Relaxed structures from a DFT study of the aqueous half-reaction [MoF(OH)3(H2O)2] + H⁺ + e⁻ ⇌ [MoF(OH)2(H2O)3]

They can include metastable forms and fragments. Learned potentials proposed many of the starting structures.

A dissolved species (1 F, 8 H, 1 Mo and 5 O atoms, quartet), relaxed in B3LYP-D4 in a continuum of water:
15
pbc="F F F"
Mo 0.505 -0.053 0.164
F 2.3 -0.89 -0.235
O 1.41 1.717 0.612
O -0.516 -1.968 -0.455
O 0.44 0.6 -2.004
O -1.497 0.861 0.504
O 0.413 -0.741 2.081
H 0.795 2.387 0.946
H 0.644 1.54 -2.147
H 0.856 -0.158 2.715
H -0.884 -2.497 0.273
H -1.991 0.495 1.257
H -0.383 0.435 -2.492
H -2.117 0.857 -0.245
H 0.025 -2.585 -0.975

A dissolved species (1 F, 8 H, 1 Mo and 5 O atoms, quartet), relaxed in B3LYP-D4 in a continuum of water:
15
pbc="F F F"
Mo 0.214 -0.508 0.089
F 1.83 -1.704 -0.098
O 0.773 0.436 -1.883
O -1.496 0.902 0.274
O -1.038 -1.768 -0.916
O 1.565 1.018 1.073
O -0.182 -1.273 1.936
H 0.038 0.779 -2.419
H 1.347 1.233 1.996
H -2.244 0.733 -0.325
H -1.043 -1.001 2.288
H -1.418 -2.453 -0.347
H 1.66 1.873 0.621
H 1.297 -0.118 -2.486
H -1.303 1.851 0.196

A dissolved species (1 F, 8 H, 1 Mo and 5 O atoms, quartet), relaxed in B3LYP-D4 in a continuum of water:
15
pbc="F F F"
Mo 0.262 -0.498 0.094
F 1.988 -1.546 0.042
O 0.648 0.084 -2.059
O -1.59 0.737 0.084
O -0.786 -2.111 -0.582
O 1.478 1.311 0.675
O -0.084 -0.857 2.071
H 0.748 1.033 -2.242
H 2.119 1.19 1.396
H -1.568 1.574 -0.41
H -0.498 -1.718 2.232
H -1.744 -2.023 -0.468
H 0.976 2.109 0.908
H -0.003 -0.24 -2.703
H -1.948 0.955 0.962

A dissolved species with 12 outer waters (1 F, 32 H, 1 Mo and 17 O atoms, quartet), relaxed in B3LYP-D4 in a continuum of water:
51
pbc="F F F"
Mo -0.194 -0.718 0.248
F 1.404 -1.831 0.866
O 1.017 0.328 -1.283
O -1.918 0.511 -0.347
O -0.716 -2.128 -1.189
O 0.385 0.849 1.685
O -1.332 -1.673 1.698
H 0.48 0.62 -2.075
H -0.247 1.067 2.417
H -2.327 0.132 -1.166
H -2.195 -1.24 1.816
H -1.068 -2.936 -0.775
H 0.671 1.693 1.255
H 1.822 -0.138 -1.641
H -1.708 1.461 -0.575
O 3.152 -0.987 -2.224
H 3.847 -0.48 -2.669
H 3.566 -1.39 -1.415
O 3.308 4.539 0.132
H 3.719 4.717 -0.729
H 4.038 4.225 0.689
O -0.562 1.223 -3.263
H -1.271 0.544 -3.224
H -0.902 1.96 -2.716
O 1.191 2.792 -0.001
H 1.98 3.385 0.022
H 1.413 2.022 -0.568
O -3.502 0.499 2.013
H -2.829 0.784 2.666
H -3.047 0.581 1.151
O -1.348 1.094 3.744
H -1.23 1.743 4.454
H -1.073 0.214 4.114
O -2.39 -0.788 -2.659
H -3.162 -1.266 -2.994
H -1.801 -1.455 -2.179
O -1.703 -4.141 0.75
H -2.656 -4.3 0.677
H -1.622 -3.239 1.175
O 3.882 -2.139 0.098
H 4.45 -1.601 0.669
H 2.963 -2.021 0.454
O -1.252 2.977 -1.131
H -1.799 3.749 -0.922
H -0.373 3.124 -0.698
O 1.045 -2.676 -3.164
H 0.402 -2.489 -2.429
H 1.825 -2.131 -2.94
O -0.505 -1.43 4.195
H -1.036 -2.027 4.742
H -0.792 -1.608 3.247

A dissolved species with 12 outer waters (1 F, 32 H, 1 Mo and 17 O atoms, quartet), relaxed in B3LYP-D4 in a continuum of water:
51
pbc="F F F"
Mo -0.046 -1.327 0.572
F 1.327 -2.835 0.768
O 0.993 -0.555 -1.237
O -1.41 0.39 0.379
O -1.169 -2.44 -0.804
O 1.199 -0.121 1.916
O -1.052 -2.087 2.203
H 0.464 0.093 -1.782
H 0.712 0.418 2.605
H -1.987 0.269 -0.418
H -1.661 -1.448 2.606
H -1.664 -3.149 -0.354
H 1.803 0.502 1.438
H 1.121 -1.316 -1.848
H -0.878 1.231 0.247
O 4.261 -0.307 -0.973
H 3.867 -1.215 -1.039
H 4.427 -0.039 -1.889
O -0.515 3.679 -2.297
H -1.345 4.182 -2.313
H 0.123 4.228 -2.78
O 0.151 2.523 0.122
H 1.075 2.188 0.073
H -0.021 3.001 -0.72
O -2.601 -0.529 -1.859
H -2.157 -1.374 -1.524
H -3.539 -0.726 -1.992
O 2.733 1.498 0.382
H 3.279 0.859 -0.151
H 3.364 2.088 0.819
O 3.218 -2.863 -1.068
H 2.576 -2.877 -0.315
H 2.63 -2.971 -1.838
O -2.371 -4.187 1.259
H -3.32 -4.022 1.358
H -1.922 -3.396 1.689
O 0.727 -2.95 -2.613
H -0.064 -2.893 -1.999
H 0.372 -2.867 -3.51
O -0.493 0.923 -2.909
H -0.574 1.882 -2.725
H -1.356 0.524 -2.664
O -0.149 1.301 3.735
H -1.075 1.03 3.537
H -0.085 2.225 3.395
O 0.093 3.792 2.548
H 0.071 3.431 1.628
H -0.698 4.346 2.622
O -2.632 0.424 2.855
H -2.365 0.508 1.912
H -3.433 0.96 2.956
